Monoclinic TcPtO4 from first principles

This crystal was derived from MnPdO4 (P21/c; itself a constructed crystal) by replacing Mn by Tc, then replacing Pd by Pt.

r2SCAN: meta-GGA DFT (VASP), gave the structure
PBEsol: plane-wave DFT (VASP), relaxed for itself
SevenNet-0: machine-learned potential, relaxed for itself
vdW-DF3-opt1: plane-wave DFT (Quantum ESPRESSO), at the r2SCAN geometry

Computing times, on virtual CPUs of a shared Intel Xeon server
Method | k-points | One run
r2SCAN (VASP) | 7×8×7 | not given
PBEsol (VASP) | 7×8×7 | not given
vdW-DF3-opt1 (Quantum ESPRESSO) | 7×8×7 | 4.5 min on 8 CPUs
SevenNet-0 | n/a | under 1 s on 1 CPU
One run is the wall time to compute the 12-atom cell from scratch, at fixed geometry with those k-points, plus any analysis of its bands, orbitals and charges, which differs between methods.

vdW-DF3-opt1 is a nonlocal van der Waals functional of the third generation, whose exchange and kernel were fitted together to molecular dimers. The density of states is a broadened average over interpolated bands, and can be 20% or more from the value at the Fermi level itself.

The crystal is monoclinic (P21/c). Its primitive cell in extended XYZ format, in Å:
12
Lattice="5.5549 0 0.0984 0 4.499 0 -2.0667 0 5.1808" pbc="T T T"
O 0.135 0.963 1.78
O 3.353 3.536 3.499
O 4.386 3.213 0.909
O -0.898 1.286 4.37
O 0.503 3.12 3.416
O 2.985 1.379 1.863
O 1.952 0.87 4.453
O 1.536 3.629 0.826
Tc 0 0 0
Tc -1.033 2.249 2.59
Pt 1.744 0 2.64
Pt 2.777 2.249 0.049

At 0 K, SevenNet-0 finds no imaginary vibration in a supercell of 24 atoms.

Property | Method and value
Formation energy (eV/atom) | r2SCAN gives −1.123, PBEsol gives −1.067, SevenNet-0 gives −1.005
Volume per atom (Å³) | r2SCAN gives 10.87, PBEsol gives 10.74, SevenNet-0 gives 11.25
Bulk modulus (GPa) | SevenNet-0 gives 213
Density of states within 0.4 eV of E_F (states/eV per atom) | r2SCAN gives 0.46, PBEsol gives 0.53, vdW-DF3-opt1 gives 0.53

It has no band gap in r2SCAN, and the states at the Fermi level are mainly Tc d and O p. The hybrid HSE06 in the program VASP has no result, as it failed a test of convergence. PBEsol+DMFT in the program w2dynamics has no result, as its moments came out too far above those with which the cell was relaxed.